Relaxed crystal structures

LiAg3Te2 (P21), relaxed in r2SCAN+rVV10:
{"group": "P2_1", "cell": {"a": 8.193, "b": 4.413, "c": 8.905, "beta": 123.94}, "sites": [["Ag", "2a", 0.0089, 0.13, 0.1146], ["Ag", "2a", 0.9731, 0.8269, 0.3758], ["Ag", "2a", 0.3236, 0.8238, 0.7409], ["Li", "2a", 0.6593, 0.1463, 0.7467], ["Te", "2a", 0.277, 0.147, 1.004], ["Te", "2a", 0.7301, 0.8138, 0.5122]]}

LiAg3Te2 (P-1), relaxed in r2SCAN+rVV10:
{"group": "P-1", "cell": {"a": 8.251, "b": 4.402, "c": 8.898, "alpha": 87.62, "beta": 124.01, "gamma": 89.78}, "sites": [["Ag", "2i", 0.0372, 0.1429, 0.377], ["Ag", "2i", 0.0014, 0.3471, 0.864], ["Li", "2i", 0.3333, 0.8019, 0.9974], ["Ag", "2i", 0.3367, 0.6269, 0.5049], ["Te", "2i", 0.2814, 0.1522, 0.2415], ["Te", "2i", 0.2632, 0.3171, 0.7521]]}

Ag2Te (P212121), no spin, relaxed in r2SCAN+rVV10:
{"group": "P2_12_12_1", "cell": {"a": 4.48, "b": 7.538, "c": 8.073}, "sites": [["Ag", "4a", 0.7304, 0.1522, 0.42], ["Ag", "4a", 0.5271, 0.793, 0.3875], ["Te", "4a", 0.1124, 0.9997, 0.175]]}

Ag2Te (P21/c), no spin, relaxed in r2SCAN+rVV10:
{"group": "P2_1/c", "cell": {"a": 4.602, "b": 7.422, "c": 10.384, "beta": 128.54}, "sites": [["Ag", "4e", 0.1923, 0.0709, 0.3498], ["Ag", "4e", 0.7305, 0.3836, 0.4845], ["Te", "4e", 0.4978, 0.2476, 0.1647]]}

Ag3AuTe2 (P21), relaxed in r2SCAN+rVV10:
{"group": "P2_1", "cell": {"a": 4.523, "b": 7.508, "c": 8.174, "beta": 89.37}, "sites": [["Ag", "2a", 0.6021, 0.1624, 0.1151], ["Ag", "2a", 0.9104, 0.7829, 0.6754], ["Au", "2a", 0.6498, 0.789, 0.1911], ["Ag", "2a", 0.8525, 0.152, 0.6301], ["Te", "2a", 0.0987, -0.0021, 0.9296], ["Te", "2a", 0.4068, -0.005, 0.4259]]}
